Relaxed structures from a DFT study of one Na atom on free-standing monolayer 1H-MoSe2 with two neighbouring empty Se columns

They can include metastable forms and reference structures, such as a clean host or a free molecule. Learned potentials proposed many of the starting structures, and made any amorphous part.

A slab (Mo27NaSe50, net moment 1 μB), relaxed in r2SCAN+rVV10:
78
Lattice="14.8664 8.5831 0 -14.8664 8.5831 0 0 0 17" pbc="T T F"
Se 0.806 0.545 6.126
Se -2.413 4.35 6.124
Se 4.168 4.34 6.111
Se -9.073 10.038 6.125
Se 0.812 4.102 6.19
Se -5.752 4.33 6.182
Se 7.491 4.331 6.194
Se 2.517 7.111 6.194
Se -7.488 7.214 6.213
Se -4.114 7.193 6.173
Se -0.781 7.162 6.17
Se 5.862 7.201 6.178
Se 9.23 7.22 6.203
Se -10.94 7.257 6.167
Se -2.418 10.04 6.177
Se 0.882 10.01 6.179
Se 4.173 10.032 6.174
Se -5.737 10.051 6.177
Se 7.516 10.064 6.181
Se 10.954 10.073 6.199
Se -4.03 12.924 6.189
Se -0.719 12.926 6.156
Se 2.474 12.934 6.165
Se 5.773 12.927 6.19
Se -2.229 15.803 6.164
Mo 0.103 2.334 7.831
Mo 4.333 2.536 7.826
Mo -2.234 2.576 7.831
Mo 2.541 5.162 7.827
Mo -7.43 5.278 7.834
Mo -4.109 5.295 7.831
Mo -0.786 5.258 7.83
Mo 5.813 5.294 7.829
Mo -12.753 7.714 7.829
Mo -2.438 8.127 7.831
Mo 0.864 8.102 7.831
Mo 4.183 8.122 7.831
Mo -9.201 8.203 7.837
Mo -5.766 8.153 7.833
Mo 7.529 8.157 7.834
Mo 10.946 8.16 7.84
Mo -7.407 10.97 7.831
Mo -4.066 11.002 7.834
Mo -0.754 10.984 7.835
Mo 2.516 10.982 7.835
Mo 5.82 10.999 7.834
Mo 9.181 11.011 7.834
Mo -5.688 13.874 7.834
Mo -2.332 13.874 7.838
Mo 0.863 13.914 7.829
Mo 4.086 13.898 7.836
Mo -0.407 16.293 7.833
Se 0.815 4.11 9.467
Se -5.75 4.332 9.483
Se 4.165 4.338 9.543
Se 7.487 4.331 9.468
Se -2.41 4.351 9.535
Se 2.517 7.108 9.464
Se -7.485 7.213 9.456
Se -4.113 7.191 9.49
Se -0.781 7.16 9.489
Se 5.859 7.197 9.484
Se 9.223 7.217 9.468
Se -10.943 7.252 9.507
Se -9.076 10.047 9.537
Se -2.421 10.034 9.489
Se 0.882 10.001 9.487
Se 4.176 10.026 9.491
Se -5.74 10.052 9.488
Se 7.515 10.063 9.486
Se 10.955 10.08 9.471
Se -4.037 12.92 9.481
Se -0.727 12.918 9.513
Se 2.482 12.929 9.503
Se 5.778 12.925 9.478
Se -2.231 15.8 9.515
Se 0.822 0.567 9.552
Na 0.846 15.161 10.889

A slab (Mo27NaSe50, net moment 1 μB), relaxed in r2SCAN+rVV10:
78
Lattice="14.8664 8.5831 0 -14.8664 8.5831 0 0 0 17" pbc="T T F"
Se 4.183 4.367 6.225
Se -9.051 10.027 6.229
Se 0.781 0.533 6.266
Se 0.824 4.088 6.344
Se -5.749 4.329 6.314
Se -2.402 4.348 6.269
Se 7.504 4.336 6.307
Se 2.518 7.119 6.324
Se -7.491 7.205 6.338
Se -4.109 7.188 6.303
Se -0.775 7.151 6.31
Se 5.868 7.213 6.301
Se 9.231 7.219 6.319
Se -10.968 7.261 6.313
Se -5.728 10.045 6.295
Se -2.41 10.034 6.302
Se 0.886 10.013 6.309
Se 4.177 10.038 6.305
Se 7.52 10.07 6.309
Se 10.962 10.073 6.325
Se -4.024 12.914 6.303
Se -0.705 12.928 6.281
Se 2.471 12.942 6.303
Se 5.763 12.931 6.325
Se -2.237 15.788 6.281
Mo 4.344 2.542 7.906
Mo 5.831 5.3 7.944
Mo -7.398 10.975 7.939
Mo -5.679 13.871 7.95
Mo 0.095 2.303 7.979
Mo -2.233 2.565 7.969
Mo 2.547 5.173 7.957
Mo -7.432 5.274 7.964
Mo -4.106 5.294 7.966
Mo -0.775 5.251 7.976
Mo -12.783 7.723 7.988
Mo -5.768 8.15 7.957
Mo -2.435 8.125 7.963
Mo 0.867 8.106 7.963
Mo 4.187 8.126 7.96
Mo -9.204 8.201 7.956
Mo 7.535 8.159 7.956
Mo 10.943 8.151 7.957
Mo -4.063 10.997 7.954
Mo -0.752 10.988 7.961
Mo 2.52 10.987 7.966
Mo 5.823 11 7.965
Mo 9.187 11.008 7.963
Mo -2.332 13.862 7.956
Mo 0.861 13.923 7.967
Mo 4.079 13.904 7.977
Mo -0.435 16.279 7.97
Se 0.835 4.098 9.613
Se -5.75 4.327 9.614
Se 7.503 4.333 9.583
Se 2.521 7.12 9.595
Se -7.487 7.21 9.58
Se -4.114 7.194 9.62
Se -0.777 7.164 9.625
Se 5.869 7.2 9.606
Se 9.228 7.212 9.588
Se -10.944 7.264 9.648
Se -9.07 10.048 9.639
Se -2.417 10.039 9.615
Se 0.882 10.012 9.618
Se 4.178 10.032 9.623
Se -5.738 10.052 9.605
Se 7.522 10.061 9.613
Se 10.956 10.065 9.601
Se -4.03 12.913 9.601
Se -0.715 12.927 9.641
Se 2.465 12.935 9.636
Se 5.773 12.924 9.612
Se -2.259 15.777 9.636
Se 0.706 0.509 9.728
Se -2.412 4.347 9.67
Se 4.179 4.348 9.653
Na 3.009 1.827 10.775

A slab (Mo27NaSe50, net moment 1 μB), relaxed in r2SCAN+rVV10:
78
Lattice="14.8664 8.5831 0 -14.8664 8.5831 0 0 0 17" pbc="T T F"
Se 0.802 0.525 6.119
Se -2.418 4.343 6.129
Se 4.162 4.329 6.113
Se -10.951 7.232 6.148
Se -9.085 10.024 6.113
Se 0.81 4.083 6.199
Se -5.762 4.313 6.177
Se -0.782 7.145 6.174
Se 2.514 7.092 6.199
Se -7.499 7.195 6.198
Se -4.122 7.179 6.166
Se 5.859 7.186 6.177
Se 9.228 7.196 6.197
Se -5.747 10.036 6.167
Se -2.424 10.022 6.171
Se 0.878 9.994 6.174
Se 4.169 10.014 6.169
Se 7.516 10.047 6.178
Se 10.95 10.052 6.196
Se -7.381 12.898 6.188
Se -4.031 12.902 6.182
Se -0.719 12.911 6.152
Se 2.46 12.92 6.154
Se 5.762 12.906 6.178
Se -2.228 15.777 6.16
Mo 0.097 2.302 7.825
Mo 4.324 2.52 7.819
Mo -2.254 2.562 7.83
Mo 2.537 5.142 7.835
Mo -0.789 5.243 7.837
Mo -7.444 5.261 7.824
Mo -4.125 5.284 7.827
Mo 5.811 5.279 7.827
Mo -12.744 7.698 7.824
Mo -5.778 8.137 7.822
Mo -2.445 8.111 7.828
Mo 0.863 8.091 7.831
Mo 4.181 8.108 7.831
Mo 7.53 8.139 7.83
Mo 10.946 8.131 7.832
Mo -9.213 8.185 7.819
Mo -7.417 10.952 7.821
Mo -4.074 10.982 7.827
Mo -0.76 10.97 7.829
Mo 2.514 10.971 7.827
Mo 5.815 10.981 7.827
Mo 9.175 10.998 7.833
Mo -5.69 13.85 7.828
Mo -2.334 13.852 7.834
Mo 0.86 13.906 7.826
Mo 4.075 13.88 7.823
Mo -0.402 16.271 7.833
Se -7.501 7.198 9.443
Se 0.839 0.522 9.548
Se 0.806 4.08 9.476
Se -5.772 4.322 9.477
Se 4.168 4.318 9.542
Se -2.432 4.364 9.531
Se 2.516 7.096 9.466
Se -10.94 7.232 9.493
Se -4.129 7.186 9.484
Se -0.783 7.156 9.489
Se 5.859 7.183 9.482
Se 9.223 7.19 9.462
Se -9.089 10.022 9.526
Se -5.752 10.034 9.479
Se -2.426 10.023 9.484
Se 0.879 9.998 9.483
Se 4.169 10.018 9.487
Se 7.508 10.047 9.481
Se 10.94 10.047 9.472
Se -7.382 12.892 9.463
Se -4.037 12.897 9.477
Se -0.713 12.908 9.505
Se 2.463 12.923 9.495
Se 5.761 12.909 9.469
Se -2.232 15.775 9.51
Na -1.3 1.93 10.888

A slab (Mo27NaSe50, net moment 1 μB), relaxed in r2SCAN+rVV10:
78
Lattice="14.8664 8.5831 0 -14.8664 8.5831 0 0 0 17" pbc="T T F"
Se 0.855 0.499 6.14
Se -2.425 4.339 6.14
Se -9.036 10.018 6.131
Se -0.814 12.898 6.134
Se 0.768 4.102 6.196
Se 4.087 4.139 6.2
Se -5.755 4.306 6.186
Se 7.468 4.332 6.185
Se 2.508 7.072 6.211
Se 5.822 7.147 6.194
Se -7.404 7.179 6.174
Se -4.095 7.178 6.177
Se -0.776 7.16 6.183
Se 9.213 7.216 6.207
Se -10.826 7.359 6.183
Se -5.735 10.047 6.175
Se -2.435 10.028 6.175
Se 0.887 10.035 6.19
Se 4.155 10.041 6.182
Se 7.495 10.052 6.193
Se 10.956 10.054 6.204
Se -4.083 12.912 6.184
Se 5.754 12.95 6.194
Se 2.423 13.043 6.193
Se -2.212 15.776 6.186
Mo 0.134 2.292 7.843
Mo -2.24 2.559 7.838
Mo 2.463 5.109 7.846
Mo -0.806 5.25 7.847
Mo 5.787 5.216 7.838
Mo -7.42 5.278 7.834
Mo -4.12 5.281 7.839
Mo 9.141 5.286 7.838
Mo -5.745 8.138 7.835
Mo -2.433 8.123 7.839
Mo 0.87 8.104 7.84
Mo 4.159 8.105 7.839
Mo 7.5 8.134 7.839
Mo 10.938 8.149 7.84
Mo -9.047 8.158 7.833
Mo -12.08 8.815 7.835
Mo -10.682 10.72 7.835
Mo -7.373 11.009 7.835
Mo -4.08 10.991 7.838
Mo -0.793 10.973 7.837
Mo 2.516 11.031 7.835
Mo 5.799 11.012 7.835
Mo 9.173 10.996 7.842
Mo -2.411 13.848 7.843
Mo 0.639 13.947 7.834
Mo 4.09 13.967 7.831
Mo -0.326 16.113 7.836
Se 0.771 4.104 9.5
Se 4.095 4.134 9.479
Se -5.766 4.313 9.49
Se 7.468 4.329 9.488
Se -2.436 4.355 9.542
Se 2.511 7.08 9.471
Se 5.822 7.147 9.482
Se -7.406 7.18 9.491
Se -4.101 7.184 9.496
Se -0.775 7.171 9.501
Se 9.209 7.212 9.471
Se -10.82 7.351 9.478
Se -9.036 10.013 9.536
Se -5.738 10.045 9.495
Se -2.435 10.03 9.5
Se 0.889 10.039 9.483
Se 4.154 10.045 9.489
Se 10.946 10.049 9.48
Se 7.486 10.052 9.482
Se -4.087 12.908 9.495
Se -0.807 12.895 9.541
Se 2.426 13.045 9.473
Se 5.75 12.952 9.472
Se -2.212 15.779 9.498
Se -13.979 9.06 9.557
Na -1.286 1.84 10.869

A slab (Mo27NaSe50, net moment 1 μB), relaxed in r2SCAN+rVV10:
78
Lattice="14.8664 8.5831 0 -14.8664 8.5831 0 0 0 17" pbc="T T F"
Se -2.423 4.314 6.227
Se 10.729 10.023 6.224
Se 0.931 4.037 6.311
Se -5.771 4.33 6.305
Se 4.159 4.253 6.3
Se 7.488 4.345 6.307
Se -0.758 7.077 6.335
Se 2.522 7.109 6.323
Se -7.436 7.225 6.301
Se -4.099 7.184 6.292
Se 5.821 7.182 6.303
Se 9.179 7.206 6.324
Se -10.819 7.335 6.279
Se -13.983 8.994 6.264
Se -2.434 10.015 6.3
Se 0.861 10.024 6.312
Se -9.108 10.092 6.278
Se -5.749 10.063 6.3
Se 4.122 10.061 6.307
Se 7.422 10.059 6.301
Se -4.069 12.921 6.307
Se -0.828 12.913 6.268
Se 2.397 13.041 6.324
Se 5.736 12.968 6.317
Se -2.216 15.839 6.344
Mo -2.639 2.491 7.906
Mo -7.437 5.313 7.947
Mo -4.07 5.273 7.937
Mo 9.097 10.983 7.943
Mo 1.44 2.235 7.986
Mo -0.765 5.096 7.954
Mo 2.521 5.164 7.975
Mo 5.827 5.273 7.964
Mo 9.149 5.282 7.962
Mo -5.756 8.15 7.95
Mo -2.438 8.098 7.954
Mo 0.884 8.094 7.962
Mo 4.165 8.126 7.964
Mo 7.471 8.147 7.959
Mo -9.103 8.216 7.954
Mo 10.849 8.204 7.957
Mo -12.145 8.65 7.968
Mo -10.752 10.95 7.964
Mo -7.405 11.021 7.958
Mo -4.083 10.996 7.96
Mo -0.795 10.964 7.963
Mo 2.475 11.036 7.961
Mo 5.769 11.03 7.955
Mo -2.425 13.871 7.975
Mo 0.631 13.953 7.968
Mo 4.072 13.985 7.955
Mo -0.305 16.099 7.979
Se 0.917 4.056 9.646
Se -5.768 4.333 9.581
Se -2.431 4.29 9.638
Se 4.167 4.25 9.634
Se 7.49 4.341 9.616
Se -0.765 7.078 9.578
Se 2.523 7.121 9.61
Se -7.431 7.22 9.598
Se -4.101 7.172 9.602
Se 5.825 7.186 9.621
Se 9.176 7.207 9.594
Se -10.797 7.321 9.634
Se -2.437 10.007 9.617
Se 0.863 10.023 9.612
Se -9.102 10.084 9.638
Se -5.75 10.054 9.612
Se 4.128 10.067 9.612
Se 7.432 10.066 9.606
Se -4.08 12.911 9.623
Se 2.408 13.04 9.6
Se 5.743 12.969 9.587
Se -2.232 15.84 9.612
Se -13.925 8.942 9.727
Se 10.748 10.029 9.653
Se -0.822 12.904 9.668
Na -1.346 1.706 10.776

A slab (Mo27NaSe50, net moment 1 μB), relaxed in r2SCAN+rVV10:
78
Lattice="14.8664 8.5831 0 -14.8664 8.5831 0 0 0 17" pbc="T T F"
Na -0.636 5.245 5.769
Se 0.926 4.037 7.841
Se -2.45 4.271 7.794
Se 4.159 4.25 7.843
Se -4.12 7.18 7.844
Se -10.825 7.317 7.832
Se -13.983 8.97 7.783
Se -2.454 10.024 7.85
Se 10.733 10.007 7.789
Se -9.12 10.081 7.829
Se -0.837 12.91 7.813
Se -5.782 4.319 7.866
Se 7.478 4.34 7.858
Se -0.775 7.108 7.898
Se 2.518 7.123 7.858
Se -7.452 7.217 7.859
Se 5.818 7.181 7.851
Se 9.169 7.202 7.879
Se 0.857 10.036 7.861
Se -5.767 10.06 7.854
Se 4.121 10.067 7.858
Se 7.423 10.055 7.857
Se -4.089 12.918 7.855
Se 2.393 13.039 7.876
Se 5.73 12.963 7.875
Se -2.232 15.83 7.88
Mo 1.445 2.213 9.499
Mo -2.651 2.465 9.5
Mo -0.783 5.097 9.495
Mo 2.512 5.174 9.501
Mo -7.445 5.306 9.506
Mo -4.078 5.271 9.493
Mo 5.816 5.271 9.51
Mo 9.134 5.277 9.515
Mo -5.771 8.146 9.503
Mo -2.466 8.107 9.503
Mo 0.885 8.102 9.506
Mo 4.157 8.125 9.505
Mo 7.462 8.143 9.511
Mo -9.121 8.21 9.509
Mo 10.844 8.203 9.512
Mo -12.168 8.629 9.51
Mo -10.767 10.944 9.507
Mo -7.422 11.017 9.511
Mo -4.099 10.997 9.511
Mo -0.809 10.962 9.512
Mo 2.47 11.036 9.512
Mo 5.766 11.026 9.51
Mo 9.097 10.97 9.507
Mo -2.436 13.866 9.514
Mo 0.621 13.948 9.515
Mo 4.064 13.979 9.512
Mo -0.324 16.097 9.514
Se -5.768 4.325 11.139
Se -0.778 7.078 11.115
Se 9.17 7.206 11.148
Se 5.736 12.963 11.146
Se -2.232 15.832 11.147
Se 0.907 4.045 11.151
Se 4.146 4.25 11.171
Se -2.437 4.284 11.194
Se 7.473 4.338 11.168
Se 2.514 7.116 11.151
Se -7.446 7.216 11.154
Se -4.114 7.17 11.157
Se 5.812 7.182 11.169
Se -10.825 7.321 11.191
Se -13.985 8.991 11.231
Se -2.453 10.01 11.169
Se 0.855 10.025 11.16
Se 10.745 10.021 11.227
Se -9.123 10.081 11.191
Se -5.766 10.052 11.164
Se 4.122 10.061 11.162
Se 7.427 10.058 11.163
Se -4.089 12.914 11.173
Se -0.837 12.906 11.215
Se 2.394 13.036 11.152

A slab (Mo27NaSe50, net moment 1 μB), relaxed in r2SCAN+rVV10:
78
Lattice="14.8664 8.5831 0 -14.8664 8.5831 0 0 0 17" pbc="T T F"
Na -0.653 5.279 5.761
Se -2.442 4.314 7.818
Se -14.018 9.067 7.811
Se -9.038 10.018 7.822
Se -0.801 12.908 7.822
Se 0.808 4.07 7.879
Se 4.106 4.149 7.883
Se -5.765 4.306 7.866
Se 7.472 4.331 7.874
Se 2.52 7.086 7.883
Se -7.413 7.181 7.862
Se -4.104 7.187 7.852
Se -0.774 7.191 7.871
Se 5.832 7.151 7.876
Se 9.213 7.213 7.891
Se -10.835 7.366 7.878
Se -2.432 10.046 7.861
Se 0.898 10.048 7.874
Se 10.957 10.04 7.88
Se -5.738 10.051 7.862
Se 4.161 10.052 7.87
Se 7.498 10.052 7.877
Se -4.082 12.916 7.869
Se 5.748 12.956 7.886
Se 2.423 13.051 7.887
Se -2.215 15.778 7.874
Mo 0.119 2.259 9.524
Mo -2.222 2.53 9.513
Mo 2.479 5.126 9.518
Mo -0.8 5.242 9.506
Mo 5.793 5.224 9.524
Mo -7.419 5.282 9.52
Mo -4.119 5.286 9.509
Mo 9.143 5.287 9.526
Mo -5.748 8.138 9.516
Mo -2.445 8.131 9.514
Mo 0.885 8.113 9.517
Mo 4.168 8.109 9.517
Mo 7.505 8.135 9.523
Mo -9.052 8.162 9.522
Mo 10.936 8.152 9.524
Mo -12.096 8.829 9.525
Mo -10.686 10.73 9.523
Mo -7.373 11.006 9.524
Mo -4.08 10.996 9.522
Mo -0.778 10.978 9.523
Mo 2.515 11.037 9.523
Mo 5.808 11.015 9.522
Mo 9.184 10.993 9.519
Mo -2.405 13.849 9.526
Mo 0.646 13.953 9.528
Mo 4.086 13.976 9.525
Mo -0.332 16.129 9.526
Se 0.844 0.492 11.239
Se 0.778 4.099 11.15
Se 4.095 4.15 11.163
Se -5.751 4.31 11.167
Se -2.424 4.328 11.2
Se 7.469 4.33 11.176
Se 2.518 7.085 11.151
Se -7.406 7.181 11.178
Se -4.098 7.179 11.175
Se -0.776 7.161 11.161
Se 5.826 7.154 11.168
Se 9.213 7.216 11.159
Se -10.833 7.368 11.172
Se -9.039 10.018 11.225
Se -5.736 10.043 11.181
Se -2.43 10.032 11.181
Se 0.895 10.036 11.171
Se 4.161 10.047 11.172
Se 7.501 10.055 11.167
Se 10.966 10.053 11.162
Se -4.082 12.911 11.182
Se -0.801 12.903 11.23
Se 2.425 13.046 11.165
Se 5.754 12.956 11.16
Se -2.216 15.778 11.178

A slab (Mo27NaSe50, net moment 1 μB), relaxed in r2SCAN+rVV10:
78
Lattice="14.8664 8.5831 0 -14.8664 8.5831 0 0 0 17" pbc="T T F"
Se 12.655 7.348 6.234
Se 0.756 4.119 6.3
Se -2.433 4.17 6.287
Se 4.068 4.207 6.297
Se -5.775 4.293 6.275
Se 7.438 4.298 6.288
Se -4.126 7.146 6.284
Se -0.833 7.123 6.286
Se 2.455 7.102 6.287
Se 5.783 7.135 6.29
Se -10.892 7.169 6.283
Se -7.479 7.171 6.285
Se 9.168 7.189 6.29
Se -12.721 9.813 6.274
Se -9.181 10.01 6.297
Se -5.786 10.038 6.292
Se 0.818 10.029 6.284
Se 4.113 10.019 6.283
Se 7.467 10.014 6.278
Se 10.882 10.028 6.271
Se -2.454 10.059 6.287
Se 5.767 12.88 6.274
Se -4.048 12.955 6.295
Se -0.73 13.035 6.283
Se 2.419 12.972 6.279
Mo -2.272 2.234 7.923
Mo 0.536 2.181 7.939
Mo -7.445 5.248 7.929
Mo -4.114 5.212 7.929
Mo -0.833 5.18 7.933
Mo 2.429 5.167 7.937
Mo 5.755 5.211 7.936
Mo 9.126 5.277 7.933
Mo -12.662 7.897 7.928
Mo -9.166 8.11 7.936
Mo -5.794 8.11 7.934
Mo -2.473 8.119 7.934
Mo 0.814 8.095 7.935
Mo 4.114 8.092 7.934
Mo 7.47 8.107 7.932
Mo 10.882 8.154 7.927
Mo 14.104 8.399 7.896
Mo -10.89 10.874 7.941
Mo -7.472 10.969 7.937
Mo -4.105 11.019 7.935
Mo -0.795 11.041 7.934
Mo 2.453 11 7.931
Mo 5.789 10.968 7.929
Mo 9.141 10.97 7.927
Mo 4.101 13.848 7.928
Mo -2.359 13.976 7.928
Mo 0.883 14.115 7.914
Se 0.752 4.125 9.576
Se -2.436 4.164 9.568
Se 4.071 4.212 9.578
Se -5.775 4.292 9.581
Se 7.441 4.301 9.581
Se -4.126 7.141 9.581
Se -0.835 7.122 9.582
Se 2.457 7.105 9.583
Se 5.785 7.139 9.577
Se -10.89 7.158 9.582
Se -7.476 7.166 9.581
Se 9.171 7.191 9.571
Se 12.677 7.369 9.606
Se -12.717 9.807 9.607
Se -9.174 10.009 9.579
Se -5.784 10.037 9.578
Se 0.82 10.028 9.582
Se 4.115 10.022 9.579
Se 7.468 10.017 9.58
Se 10.882 10.031 9.58
Se -2.455 10.058 9.582
Se 5.768 12.878 9.581
Se -4.045 12.959 9.569
Se 2.418 12.978 9.57
Se -0.725 13.051 9.571
Na 0.849 15.675 10.766
